Relaxed surfaces of AgTlF6 (P-1)

Miller indices refer to the conventional cell with roughly a = 6.4 Å, b = 5.7 Å, c = 5.8 Å, alpha = 49.9°, beta = 50.2°, gamma = 53.1°. A slab's termination, or an adsorbate's site, needn't be the most stable one. Unless it was free, the lattice is the bulk crystal's, which may come from another functional.

A (101) slab (3 Ag, 18 F and 3 Tl atoms), relaxed in r2SCAN:
24
Lattice="5.2632 0 0 0.1048 5.76 0 0 0 26.1342" pbc="T T F"
F 1.328 0.55 7.272
F 4.877 2.899 8.351
F 4.085 5.508 8.529
Tl 0.641 0.919 9.074
Ag 3.348 3.82 9.081
F 2.58 2.134 9.59
F 1.808 4.726 9.801
F 0.044 1.338 10.928
F 4.562 4.321 11.206
F 2.8 0.907 12.349
F 2.06 3.544 12.521
Ag 1.279 1.863 13.067
Tl 3.963 4.743 13.067
F 0.498 0.181 13.614
F 5.021 2.818 13.785
F 3.365 5.164 14.928
F 2.515 2.387 15.206
F 0.855 4.759 16.333
F 5.242 1.591 16.544
Tl 1.917 2.806 17.061
Ag 4.578 5.665 17.053
F 3.842 3.977 17.605
F 2.945 0.826 17.783
F 1.231 3.175 18.862
